Relaxed structures: Fm-3m NdSb(100) on Pm-3m ZrRh3(100)

4 cells of NdSb(100) on 5 of ZrRh3(100), with [01-1] along [012]; the film is strained by −2.9% and −2.9% in the plane and +0.5% along its normal. The learned potential PET-MAD placed the film on the substrate, for up to three pairs of terminations. DFT then relaxed up to 6 Å on each side of the interface, with the rest of the substrate held and the rest of the film rigid, and the same atoms of each slab alone.

The interface (16 Nd, 45 Rh, 16 Sb and 15 Zr atoms), relaxed in r2SCAN+rVV10:
92
Lattice="3.9219 7.8438 0 -7.8438 3.9219 0 0 0 35.84" pbc="T T F"
Rh -1.961 1.96 6.897
Rh -5.883 5.882 6.897
Rh -1.961 5.882 6.897
Rh 1.961 5.882 6.897
Rh -1.961 9.804 6.897
Zr -7.843 3.921 6.971
Zr -3.921 3.921 6.971
Zr 0.001 3.921 6.971
Zr -3.921 7.843 6.971
Zr 0.001 7.843 6.971
Rh -0.001 1.96 8.814
Rh -5.884 3.922 8.814
Rh -1.962 3.921 8.814
Rh 1.96 3.922 8.814
Rh -3.923 5.882 8.814
Rh -0.001 5.882 8.814
Rh -1.962 7.843 8.814
Rh 1.96 7.843 8.814
Rh -3.923 9.804 8.814
Rh -0.001 9.804 8.814
Zr -0.002 0.001 10.799
Rh -1.961 1.961 10.78
Zr -3.924 3.923 10.799
Zr -0.002 3.923 10.799
Rh -5.883 5.883 10.78
Rh -1.961 5.883 10.78
Rh 1.961 5.883 10.78
Zr -3.924 7.845 10.799
Zr -0.002 7.845 10.799
Rh -1.961 9.805 10.78
Rh -0.002 1.963 12.741
Rh -5.886 3.921 12.745
Rh -1.962 3.925 12.748
Rh 1.959 3.92 12.742
Rh -3.924 5.884 12.746
Rh 0.001 5.886 12.731
Rh -1.96 7.844 12.725
Rh 1.956 7.846 12.737
Rh -3.926 9.806 12.747
Rh -0.001 9.802 12.733
Zr -0.004 0.033 14.696
Rh -1.951 1.987 14.694
Zr -3.952 3.915 14.693
Zr 0.03 3.922 14.694
Rh -5.896 5.876 14.73
Rh -1.965 5.87 14.69
Rh 1.976 5.875 14.694
Zr -3.913 7.815 14.692
Zr -0.017 7.843 14.696
Rh -1.985 9.812 14.69
Rh -5.944 3.844 16.629
Rh -1.953 3.936 16.55
Rh -3.866 5.822 16.601
Rh 0.001 5.886 16.609
Rh 1.935 7.84 16.582
Rh -5.817 7.877 16.615
Rh -1.957 7.856 16.648
Rh -3.943 9.795 16.552
Rh 0.014 9.78 16.603
Rh -0.054 2.024 16.654
Sb -5.831 5.825 18.393
Sb 0.047 7.769 18.512
Nd -0.85 0.717 19.065
Nd -4.869 2.847 19.092
Sb -1.887 3.657 19.113
Nd 0.984 4.793 19.095
Nd -2.828 6.631 19.109
Sb -3.841 9.543 19.116
Sb -0.907 0.8 22.26
Sb -4.838 2.77 22.268
Nd -1.89 3.736 22.267
Sb 1.05 4.73 22.27
Nd -5.816 5.713 22.297
Sb -2.87 6.678 22.275
Nd 0.069 7.674 22.272
Nd -3.853 9.624 22.268
Nd -0.912 0.802 25.464
Nd -4.834 2.763 25.464
Sb -1.893 3.745 25.451
Nd 1.049 4.723 25.464
Sb -5.815 5.707 25.451
Nd -2.873 6.684 25.464
Sb 0.068 7.667 25.451
Sb -3.854 9.628 25.451
Nd -1.892 3.751 28.657
Nd -5.814 5.712 28.657
Nd 0.069 7.673 28.657
Nd -3.853 9.633 28.657
Sb -0.914 0.81 28.822
Sb -4.836 2.771 28.822
Sb 1.047 4.732 28.822
Sb -2.875 6.693 28.822

The strained slab of Fm-3m NdSb(100) alone (16 Nd and 16 Sb atoms), relaxed in r2SCAN+rVV10:
32
Lattice="3.9219 7.8438 0 -7.8438 3.9219 0 0 0 23.04" pbc="T T F"
Sb -1.896 3.72 6.65
Sb -5.818 5.681 6.65
Sb 0.065 7.642 6.65
Sb -3.857 9.603 6.65
Nd -0.915 0.779 6.84
Nd -4.837 2.74 6.84
Nd 1.046 4.701 6.84
Nd -2.876 6.662 6.84
Nd -1.896 3.719 9.921
Nd -5.818 5.68 9.921
Nd 0.065 7.641 9.921
Nd -3.857 9.602 9.921
Sb -0.915 0.778 9.969
Sb -4.837 2.739 9.969
Sb 1.046 4.7 9.969
Sb -2.876 6.661 9.969
Sb -1.896 3.719 13.146
Sb -5.818 5.68 13.146
Sb 0.065 7.641 13.146
Sb -3.857 9.602 13.146
Nd -0.915 0.775 13.159
Nd -4.837 2.736 13.159
Nd 1.046 4.697 13.159
Nd -2.876 6.658 13.159
Nd -1.895 3.724 16.352
Nd -5.817 5.685 16.352
Nd 0.066 7.646 16.352
Nd -3.856 9.607 16.352
Sb -0.916 0.783 16.517
Sb -4.838 2.744 16.517
Sb 1.045 4.705 16.517
Sb -2.877 6.666 16.517

The interface (16 Nd, 45 Rh, 16 Sb and 15 Zr atoms), relaxed in r2SCAN+rVV10:
92
Lattice="3.9219 7.8438 0 -7.8438 3.9219 0 0 0 35.84" pbc="T T F"
Rh -3.92 1.96 6.723
Rh 0.002 1.96 6.723
Rh -5.881 3.916 6.723
Rh -1.959 3.916 6.723
Rh -3.92 5.882 6.723
Rh 0.002 5.882 6.723
Rh -5.881 7.838 6.723
Rh -1.959 7.838 6.723
Rh 1.963 7.838 6.723
Rh -3.92 9.804 6.723
Rh -1.961 1.96 8.544
Rh -5.883 5.881 8.544
Rh -1.961 5.881 8.544
Rh 1.961 5.881 8.544
Rh -1.961 9.803 8.544
Zr 0.001 0.001 8.57
Zr -3.921 3.923 8.57
Zr 0.001 3.923 8.57
Zr -3.921 7.845 8.57
Zr 0.001 7.845 8.57
Rh 0.001 1.96 10.514
Rh -5.883 3.919 10.515
Rh -1.961 3.919 10.515
Rh -3.921 5.881 10.514
Rh 0.001 5.881 10.514
Rh -5.883 7.841 10.515
Rh -1.961 7.841 10.515
Rh 1.961 7.841 10.515
Rh -3.921 9.803 10.514
Rh 0.001 9.803 10.514
Rh -1.961 1.959 12.445
Zr -3.922 3.931 12.46
Zr 0.01 3.92 12.46
Rh -5.873 5.885 12.458
Rh -1.965 5.89 12.458
Rh 1.965 5.871 12.458
Zr -3.922 7.842 12.493
Zr -0.011 7.842 12.46
Rh -1.97 9.799 12.458
Zr -3.922 11.754 12.46
Rh 0.006 1.966 14.413
Rh -5.882 3.92 14.427
Rh -1.968 3.925 14.414
Rh 0 5.881 14.427
Rh 1.967 7.837 14.413
Rh -0.005 9.797 14.414
Rh -3.909 5.89 14.481
Rh -5.873 7.829 14.481
Rh -1.971 7.856 14.481
Rh -3.936 9.793 14.481
Zr -0.013 0.06 16.21
Zr -3.908 3.857 16.213
Zr -0.062 3.908 16.211
Zr 0.062 7.857 16.212
Zr -3.923 7.842 16.414
Rh -1.958 1.958 16.514
Rh -5.883 5.875 16.472
Rh -1.956 5.882 16.471
Rh 1.954 5.883 16.472
Rh -1.961 9.81 16.471
Sb -5.888 3.925 18.545
Sb -0.005 5.885 18.545
Sb -1.97 1.968 19.117
Nd 2.918 6.826 19.25
Nd -1.033 8.842 19.249
Nd 1.018 2.929 19.251
Nd -2.934 4.956 19.25
Sb -3.931 7.851 19.362
Nd -1.97 1.967 22.348
Sb 0.967 2.941 22.39
Nd -5.891 3.927 22.421
Sb -2.945 4.903 22.39
Nd -0.008 5.888 22.421
Sb 2.927 6.874 22.39
Nd -3.93 7.85 22.439
Sb -0.984 8.835 22.389
Sb -1.97 1.967 25.578
Nd 0.972 2.945 25.592
Sb -5.892 3.928 25.578
Nd -2.95 4.906 25.592
Sb -0.009 5.889 25.578
Nd 2.933 6.867 25.592
Sb -3.931 7.85 25.578
Nd -0.989 8.828 25.592
Nd -1.969 1.972 28.784
Nd -5.891 3.933 28.784
Nd -0.008 5.894 28.784
Nd -3.93 7.855 28.784
Sb 0.971 2.953 28.949
Sb -2.951 4.915 28.949
Sb 2.932 6.875 28.949
Sb -0.99 8.836 28.949
